Relaxed structures: R-3m Y2C(0001) on P63/mmc NbSe2(0001)

12 cells of Y2C(0001) on 13 of NbSe2(0001), with [1-100] along [7-5-20]; the film is strained by −0.1% and −0.1% in the plane and +0.3% along its normal. The learned potential PET-MAD placed the film on the substrate, for up to three pairs of terminations. DFT then relaxed up to 6 Å on each side of the interface, with the rest of the substrate held and the rest of the film rigid, and the same atoms of each slab alone.

The interface (24 C, 26 Nb, 52 Se and 48 Y atoms), relaxed in r2SCAN+rVV10:
150
Lattice="-3.4666 12.0086 0 -8.6665 -9.0065 0 0 0 34.56" pbc="T T F"
Se -8.675 -7.005 6.929
Se -6.942 -4.002 6.929
Se -8.675 -1 6.929
Se -5.209 -1 6.929
Se -1.742 -1 6.929
Se -10.409 2.002 6.929
Se -6.942 2.002 6.929
Se -3.475 2.002 6.929
Se -8.675 5.004 6.929
Se -5.209 5.004 6.929
Se -1.742 5.004 6.929
Se -6.942 8.006 6.929
Se -3.475 8.006 6.929
Nb -6.939 -6.002 8.596
Nb -8.672 -3 8.596
Nb -5.206 -3 8.596
Nb -10.405 0.002 8.596
Nb -6.939 0.002 8.596
Nb -3.472 0.002 8.596
Nb -0.006 0.002 8.596
Nb -8.672 3.004 8.596
Nb -5.206 3.004 8.596
Nb -1.739 3.004 8.596
Nb -6.939 6.006 8.596
Nb -3.472 6.006 8.596
Nb -5.206 9.008 8.596
Se -8.672 -7 10.245
Se -6.939 -3.998 10.245
Se -8.672 -0.995 10.245
Se -5.206 -0.996 10.245
Se -1.739 -0.996 10.245
Se -10.406 2.007 10.245
Se -6.939 2.007 10.245
Se -3.472 2.007 10.245
Se -8.672 5.009 10.245
Se -5.206 5.009 10.245
Se -1.739 5.009 10.245
Se -6.939 8.011 10.245
Se -3.472 8.011 10.245
Se -5.188 -5.077 13.17
Se -8.732 -4.98 13.167
Se -6.868 -1.959 13.162
Se -3.385 -2.026 13.211
Se -10.413 -1.923 13.209
Se -8.633 1.027 13.239
Se -1.749 1.007 13.242
Se -10.445 3.952 13.216
Se -5.19 6.981 13.244
Se -3.457 10.011 13.237
Se -5.132 1.032 13.268
Se -6.924 3.946 13.275
Se -3.511 4.036 13.273
Nb -7.005 -6.025 14.77
Nb -5.137 -3.058 14.766
Nb -8.641 -2.93 14.759
Nb -3.418 -0.053 14.887
Nb -6.865 0.027 14.854
Nb -0.044 -0.022 14.885
Nb -10.376 0.069 14.877
Nb -8.713 3.001 14.893
Nb -1.777 3.029 14.864
Nb -6.932 5.948 14.866
Nb -3.435 6.061 14.888
Nb -5.141 8.97 14.882
Nb -5.186 3.002 14.954
Se -5.287 -5.085 16.413
Se -8.698 -4.887 16.409
Se -6.819 -2.032 16.395
Se -3.416 -2.152 16.544
Se -10.286 -1.883 16.532
Se -5.067 0.934 16.629
Se -8.586 1.005 16.584
Se -1.752 1.037 16.593
Se -7.023 3.935 16.641
Se -10.537 4.039 16.555
Se -3.461 4.136 16.639
Se -5.219 6.963 16.589
Se -3.447 10.009 16.67
Y -4.02 -0.897 18.935
Y -0.415 0.001 18.887
Y -10.12 0.422 18.891
Y -6.65 1.524 18.865
Y -3.091 2.456 18.867
Y -9.094 4.005 18.927
Y -5.677 5.054 18.857
Y -2.298 5.931 18.933
Y -4.897 8.607 18.89
Y -8.235 -5.555 19.017
Y -4.825 -4.399 19.017
Y -7.532 -2.016 19.03
C -6.063 -0.474 20.216
C -2.528 0.51 20.236
C -8.623 2.005 20.227
C -5.142 3.011 20.169
C -1.65 3.957 20.214
C -7.703 5.559 20.21
C -4.275 6.524 20.223
C -7.685 -7.532 20.273
C -6.867 -3.99 20.261
C -3.4 -2.921 20.274
C -9.536 -1.522 20.269
C -3.411 10.016 20.263
Y -6.244 -6.017 21.642
Y -8.931 -3.524 21.644
Y -5.426 -2.44 21.646
Y -1.947 -1.454 21.602
Y -8.061 0.025 21.606
Y -4.574 1.042 21.577
Y -1.083 1.977 21.604
Y -10.605 2.483 21.6
Y -7.131 3.513 21.573
Y -3.71 4.486 21.574
Y -6.265 7.037 21.602
Y -2.865 8.006 21.6
Y -7.702 -7.502 24.95
Y -6.835 -4 24.95
Y -3.368 -2.999 24.95
Y -9.435 -1.498 24.95
Y -5.968 -0.497 24.95
Y -2.502 0.504 24.95
Y -8.568 2.005 24.95
Y -5.102 3.005 24.95
Y -1.635 4.006 24.95
Y -7.702 5.507 24.95
Y -4.235 6.508 24.95
Y -3.368 10.01 24.95
C -6.263 -6 26.334
C -8.863 -3.498 26.334
C -5.396 -2.497 26.334
C -1.929 -1.497 26.334
C -7.996 0.004 26.334
C -4.529 1.005 26.334
C -1.063 2.006 26.334
C -10.596 2.506 26.334
C -7.129 3.507 26.334
C -3.663 4.508 26.334
C -6.263 7.009 26.334
C -2.796 8.01 26.334
Y -8.281 -5.5 27.63
Y -4.814 -4.499 27.63
Y -7.414 -1.998 27.63
Y -3.948 -0.997 27.63
Y -0.481 0.004 27.63
Y -10.014 0.504 27.63
Y -6.548 1.505 27.63
Y -3.081 2.506 27.63
Y -9.148 4.007 27.63
Y -5.681 5.007 27.63
Y -2.214 6.008 27.63
Y -4.814 8.51 27.63

The strained slab of R-3m Y2C(0001) alone (24 C and 48 Y atoms), relaxed in r2SCAN+rVV10:
72
Lattice="-3.4666 12.0086 0 -8.6665 -9.0065 0 0 0 22.4" pbc="T T F"
Y -8.331 -5.487 6.902
Y -4.865 -4.487 6.902
Y -7.465 -1.985 6.902
Y -3.998 -0.984 6.902
Y -0.531 0.017 6.902
Y -10.065 0.517 6.902
Y -6.598 1.518 6.902
Y -3.131 2.518 6.902
Y -9.198 4.02 6.902
Y -5.731 5.02 6.902
Y -2.265 6.021 6.902
Y -4.865 8.523 6.902
C -7.754 -7.489 8.118
C -6.887 -3.986 8.118
C -3.421 -2.985 8.118
C -9.487 -1.484 8.118
C -6.021 -0.483 8.118
C -2.554 0.517 8.118
C -8.62 2.018 8.118
C -5.154 3.019 8.118
C -1.687 4.02 8.118
C -7.754 5.521 8.118
C -4.287 6.522 8.118
C -3.421 10.024 8.118
Y -6.311 -5.987 9.573
Y -8.911 -3.485 9.573
Y -5.444 -2.484 9.573
Y -1.978 -1.484 9.573
Y -8.044 0.018 9.573
Y -4.577 1.018 9.572
Y -1.111 2.019 9.573
Y -10.644 2.519 9.573
Y -7.177 3.52 9.572
Y -3.711 4.521 9.572
Y -6.311 7.022 9.573
Y -2.844 8.023 9.573
Y -7.755 -7.478 12.885
Y -6.888 -3.976 12.885
Y -3.421 -2.975 12.885
Y -9.488 -1.474 12.885
Y -6.021 -0.473 12.885
Y -2.555 0.527 12.885
Y -8.621 2.029 12.885
Y -5.155 3.029 12.885
Y -1.688 4.03 12.885
Y -7.755 5.531 12.885
Y -4.288 6.532 12.885
Y -3.421 10.034 12.885
C -6.316 -5.976 14.269
C -8.916 -3.474 14.269
C -5.449 -2.474 14.269
C -1.982 -1.473 14.269
C -8.049 0.028 14.269
C -4.582 1.029 14.269
C -1.116 2.03 14.269
C -10.649 2.53 14.269
C -7.182 3.531 14.269
C -3.716 4.531 14.269
C -6.316 7.033 14.269
C -2.849 8.034 14.269
Y -8.334 -5.476 15.565
Y -4.867 -4.476 15.565
Y -7.467 -1.974 15.565
Y -4.001 -0.973 15.565
Y -0.534 0.028 15.565
Y -10.067 0.528 15.565
Y -6.601 1.529 15.565
Y -3.134 2.529 15.565
Y -9.201 4.03 15.565
Y -5.734 5.031 15.565
Y -2.267 6.032 15.565
Y -4.867 8.534 15.565
